Relaxed structures from a DFT study of these cases:
- Sn in place of one Mo atom 3.1 Å below the Si-terminated tetragonal MoSi2(112) surface
- Sn in place of one Mo atom 5.0 Å below the Si-terminated tetragonal MoSi2(112) surface

They can include metastable forms, forms that only their symmetry keeps from distorting, and reference structures, such as a clean host or a free molecule. Many lattices were held, and may come from another functional. Learned potentials proposed many of the starting structures, and made any amorphous part.

A slab (19 Mo, 48 Si and 1 Sn atoms), relaxed in rev-vdW-DF2 with the first 20 atoms held:
68
Lattice="9.0932 0 0 -4.5466 9.0856 0 0 0 24" pbc="T T F"
Si 2.273 3.452 5.5
Si 6.82 3.452 5.5
Si -2.273 7.995 5.5
Si 2.273 7.995 5.5
Si 0 2.289 6.172
Si 4.546 2.289 6.172
Si 0 6.832 6.172
Si 4.546 6.832 6.172
Mo 2.273 1.168 6.82
Mo 6.82 1.168 6.82
Mo -2.273 5.711 6.82
Mo 2.273 5.711 6.82
Si 0 0.047 7.468
Si 4.546 0.047 7.468
Si 0 4.59 7.468
Si 4.546 4.59 7.468
Si 2.273 3.426 8.141
Si 6.82 3.426 8.141
Si -2.273 7.969 8.141
Si 2.273 7.969 8.141
Mo 0.004 2.294 8.799
Mo 4.542 2.294 8.796
Mo -0.001 6.836 8.794
Mo 4.55 6.839 8.796
Si 2.271 1.162 9.407
Si 6.821 1.165 9.404
Si -2.271 5.706 9.422
Si 2.273 5.707 9.401
Si -0.004 0.01 10.089
Si 4.547 0.001 10.094
Si -0.002 4.547 10.099
Si 4.555 4.556 10.099
Mo 2.274 3.43 10.768
Mo 6.82 3.418 10.753
Mo -2.267 7.957 10.772
Mo 2.266 7.97 10.752
Si -0.005 2.301 11.434
Si 4.55 2.29 11.383
Si 0.007 6.83 11.407
Si 4.548 6.85 11.419
Si 2.254 1.149 12.094
Si 6.826 1.143 12.081
Si -2.267 5.651 12.136
Si 2.289 5.696 12.09
Mo 0.003 0.013 12.684
Mo 4.528 0.006 12.722
Mo 0.003 4.553 12.726
Mo 4.559 4.557 12.713
Si 2.282 3.395 13.337
Si -2.266 7.982 13.294
Si 2.292 7.969 13.348
Si 6.815 3.424 13.35
Si 4.585 2.294 14.006
Si 0.033 6.764 14.068
Si 4.516 6.836 14.069
Si -0.095 2.386 14.247
Mo 2.28 1.117 14.644
Mo 6.778 1.055 14.612
Mo 2.31 5.637 14.65
Si -0.054 0.16 15.284
Si 4.611 4.56 15.339
Si -0.092 9.014 15.342
Si -0.083 4.642 15.389
Si -2.731 7.657 15.618
Si 2.12 3.346 15.818
Si 2.023 7.834 15.831
Si 4.46 2.221 16.425
Sn -2.304 5.331 16.952

A slab (19 Mo, 48 Si and 1 Sn atoms), relaxed in rev-vdW-DF2 with the first 20 atoms held:
68
Lattice="9.0932 0 0 -4.5466 9.0856 0 0 0 24" pbc="T T F"
Si 2.273 3.452 5.5
Si 6.82 3.452 5.5
Si -2.273 7.995 5.5
Si 2.273 7.995 5.5
Si 0 2.289 6.172
Si 4.546 2.289 6.172
Si 0 6.832 6.172
Si 4.546 6.832 6.172
Mo 2.273 1.168 6.82
Mo 6.82 1.168 6.82
Mo -2.273 5.711 6.82
Mo 2.273 5.711 6.82
Si 0 0.047 7.468
Si 4.546 0.047 7.468
Si 0 4.59 7.468
Si 4.546 4.59 7.468
Si 2.273 3.426 8.141
Si 6.82 3.426 8.141
Si -2.273 7.969 8.141
Si 2.273 7.969 8.141
Mo 0.006 2.293 8.803
Mo 4.541 2.292 8.792
Mo -0.002 6.839 8.794
Mo 4.55 6.841 8.792
Si 2.271 1.16 9.411
Si 6.823 1.162 9.404
Si -2.27 5.709 9.416
Si 2.27 5.71 9.4
Si -0.001 0.009 10.099
Si -0.001 4.552 10.097
Si 4.555 4.557 10.08
Si -0.002 9.084 10.097
Mo 6.826 3.418 10.743
Mo 2.27 3.429 10.769
Mo -2.273 7.96 10.799
Mo 2.268 7.976 10.752
Si -0.008 2.3 11.444
Si 4.551 2.291 11.368
Si -0.004 6.835 11.418
Si 4.55 6.854 11.402
Si 6.821 1.149 12.09
Si 2.267 1.15 12.089
Si -2.269 5.651 12.098
Si 2.282 5.701 12.077
Mo 0.012 0.007 12.74
Mo 4.527 0.005 12.729
Mo 0.009 4.556 12.713
Mo 4.551 4.56 12.662
Si 6.836 3.438 13.332
Si 2.26 3.424 13.363
Si -2.3 8.01 13.438
Si 2.269 7.99 13.354
Si 4.595 2.304 13.937
Si 4.495 6.83 13.996
Si 0.04 6.767 14.052
Si -0.093 2.367 14.293
Mo 6.752 1.092 14.63
Mo 2.319 1.207 14.672
Mo 2.328 5.659 14.654
Si 4.662 4.635 15.241
Si 9.045 0.084 15.335
Si -0.012 4.653 15.38
Si -0.114 9.011 15.352
Si 2.381 3.413 15.914
Sn -2.266 6.259 15.897
Si 2.044 7.89 15.852
Si 4.689 2.321 16.36
Si -2.675 8.791 16.76

A slab (19 Mo, 48 Si and 1 Sn atoms), relaxed in rev-vdW-DF2 with the first 20 atoms held:
68
Lattice="9.0932 0 0 -4.5466 9.0856 0 0 0 24" pbc="T T F"
Si 2.273 3.452 5.5
Si 6.82 3.452 5.5
Si -2.273 7.995 5.5
Si 2.273 7.995 5.5
Si 0 2.289 6.172
Si 4.546 2.289 6.172
Si 0 6.832 6.172
Si 4.546 6.832 6.172
Mo 2.273 1.168 6.82
Mo 6.82 1.168 6.82
Mo -2.273 5.711 6.82
Mo 2.273 5.711 6.82
Si 0 0.047 7.468
Si 4.546 0.047 7.468
Si 0 4.59 7.468
Si 4.546 4.59 7.468
Si 2.273 3.426 8.141
Si 6.82 3.426 8.141
Si -2.273 7.969 8.141
Si 2.273 7.969 8.141
Mo 0 2.291 8.821
Mo 4.546 2.296 8.808
Mo 0 6.843 8.839
Mo 4.547 6.828 8.79
Si 2.276 1.156 9.401
Si 6.817 1.156 9.4
Si -2.274 5.703 9.407
Si 2.274 5.703 9.407
Si 4.547 0.02 10.102
Si 4.547 4.543 10.093
Si 0 4.563 10.114
Si 4.547 9.062 10.07
Mo 2.281 3.418 10.774
Mo 6.811 3.417 10.773
Mo -2.272 7.965 10.769
Mo 2.272 7.965 10.768
Si 4.547 6.808 11.345
Si 4.547 2.329 11.43
Si 0 2.383 11.403
Si 0 6.83 11.465
Si 2.364 1.164 12.062
Si 6.73 1.163 12.059
Si -2.272 5.682 12.101
Si 2.27 5.684 12.099
Mo 4.549 0.039 12.716
Mo 0 4.54 12.738
Mo 4.548 4.6 12.729
Sn 0 0.099 13.098
Si -2.025 7.887 13.348
Si 2.229 3.398 13.379
Si 6.868 3.396 13.373
Si 2.028 7.887 13.352
Si 4.545 2.286 14.191
Si 4.544 6.68 14.258
Si 0 6.9 14.519
Si 0.002 2.441 14.562
Mo 2.292 1.137 14.656
Mo 6.805 1.135 14.659
Mo -2.278 5.652 14.676
Mo 2.276 5.653 14.67
Si 4.543 4.503 15.335
Si 4.547 0.059 15.401
Si 0.003 4.619 15.401
Si -2.826 7.914 15.718
Si 2.813 7.91 15.731
Si 2.395 3.342 15.938
Si 6.685 3.338 15.922
Si -0.008 0.491 16.309

A slab (19 Mo, 48 Si and 1 Sn atoms), relaxed in rev-vdW-DF2 with the first 20 atoms held:
68
Lattice="9.0932 0 0 -4.5466 9.0856 0 0 0 24" pbc="T T F"
Si 2.273 3.452 5.5
Si 6.82 3.452 5.5
Si -2.273 7.995 5.5
Si 2.273 7.995 5.5
Si 0 2.289 6.172
Si 4.546 2.289 6.172
Si 0 6.832 6.172
Si 4.546 6.832 6.172
Mo 2.273 1.168 6.82
Mo 6.82 1.168 6.82
Mo -2.273 5.711 6.82
Mo 2.273 5.711 6.82
Si 0 0.047 7.468
Si 4.546 0.047 7.468
Si 0 4.59 7.468
Si 4.546 4.59 7.468
Si 2.273 3.426 8.141
Si 6.82 3.426 8.141
Si -2.273 7.969 8.141
Si 2.273 7.969 8.141
Mo 0 2.294 8.789
Mo 4.547 2.297 8.786
Mo -0.002 6.837 8.811
Mo 4.548 6.834 8.782
Si 2.275 1.156 9.399
Si 6.817 1.153 9.399
Si -2.284 5.697 9.4
Si 2.283 5.699 9.403
Si 4.549 0.021 10.105
Si 0.003 4.537 10.098
Si 4.546 4.561 10.111
Si -0.003 0.013 10.181
Mo 2.278 3.415 10.747
Mo 6.817 3.411 10.74
Mo -2.283 7.959 10.748
Mo 2.28 7.956 10.752
Si 0.004 2.29 11.413
Si 4.553 2.291 11.427
Si 0.003 6.84 11.421
Si 4.54 6.881 11.423
Si 2.238 1.115 12.083
Si 6.897 1.079 12.084
Si -2.274 5.688 12.075
Si 2.273 5.7 12.086
Mo 4.548 0.005 12.686
Mo -0.005 4.532 12.679
Mo 4.545 4.607 12.725
Si 2.254 3.385 13.307
Si 6.842 3.373 13.269
Si -2.386 8.01 13.273
Si 2.322 7.996 13.373
Si 0.019 6.789 14.045
Si 4.544 2.303 14.1
Si 0.003 2.269 14.217
Si 4.527 6.745 14.392
Mo 2.356 1.123 14.616
Mo 6.739 1.145 14.621
Mo -2.236 5.635 14.627
Mo 2.222 5.631 14.622
Si 4.585 0.121 15.27
Si -0.025 4.478 15.264
Si 4.488 4.539 15.328
Si 6.649 3.347 15.727
Si -1.877 7.847 15.664
Si 2.171 3.347 15.805
Sn -4.428 9.052 15.844
Si 1.909 7.799 15.953
Si 7.216 0.424 17.37

A slab (19 Mo, 48 Si and 1 Sn atoms), relaxed in rev-vdW-DF2 with the first 20 atoms held:
68
Lattice="9.0932 0 0 -4.5466 9.0856 0 0 0 24" pbc="T T F"
Si 2.273 3.452 5.5
Si 6.82 3.452 5.5
Si -2.273 7.995 5.5
Si 2.273 7.995 5.5
Si 0 2.289 6.172
Si 4.546 2.289 6.172
Si 0 6.832 6.172
Si 4.546 6.832 6.172
Mo 2.273 1.168 6.82
Mo 6.82 1.168 6.82
Mo -2.273 5.711 6.82
Mo 2.273 5.711 6.82
Si 0 0.047 7.468
Si 4.546 0.047 7.468
Si 0 4.59 7.468
Si 4.546 4.59 7.468
Si 2.273 3.426 8.141
Si 6.82 3.426 8.141
Si -2.273 7.969 8.141
Si 2.273 7.969 8.141
Mo 0.002 2.286 8.839
Mo 4.545 2.285 8.839
Mo -0.005 6.838 8.836
Mo 4.552 6.838 8.837
Si 2.274 5.622 9.325
Si 2.274 1.198 9.404
Si 6.819 1.26 9.359
Si -2.273 5.694 9.43
Si 0.145 0.038 10.102
Si 4.403 0.038 10.102
Si 0.004 4.56 10.132
Si 4.542 4.559 10.13
Mo 2.273 3.439 10.778
Mo 6.818 3.41 10.799
Mo -2.273 7.962 10.784
Sn 2.276 8.003 10.925
Si -0.001 2.296 11.488
Si 4.546 2.295 11.49
Si -0.141 6.808 11.516
Si 4.69 6.806 11.514
Si 2.272 1.136 12.121
Si -2.272 5.643 12.149
Si 2.273 5.579 12.228
Si 6.82 1.287 12.284
Mo 4.566 0.001 12.742
Mo -0.004 4.556 12.749
Mo 4.526 9.084 12.74
Mo 4.55 4.556 12.75
Si 2.275 3.375 13.403
Si -2.271 7.935 13.398
Si 6.815 3.448 13.457
Si 2.265 7.974 13.702
Si 0.001 2.309 14.312
Si 4.541 2.306 14.322
Si 0 6.834 14.323
Si 4.543 6.831 14.312
Mo 2.269 1.099 14.657
Mo 6.82 1.155 14.737
Mo 2.271 5.644 14.709
Mo -2.275 5.666 14.702
Si 9.062 -0.001 15.384
Si -0.005 4.547 15.379
Si 4.534 4.543 15.378
Si 0.017 9.081 15.39
Si 2.224 3.328 15.928
Si -2.314 7.903 15.93
Si 6.796 3.373 15.996
Si 2.26 7.886 16.185
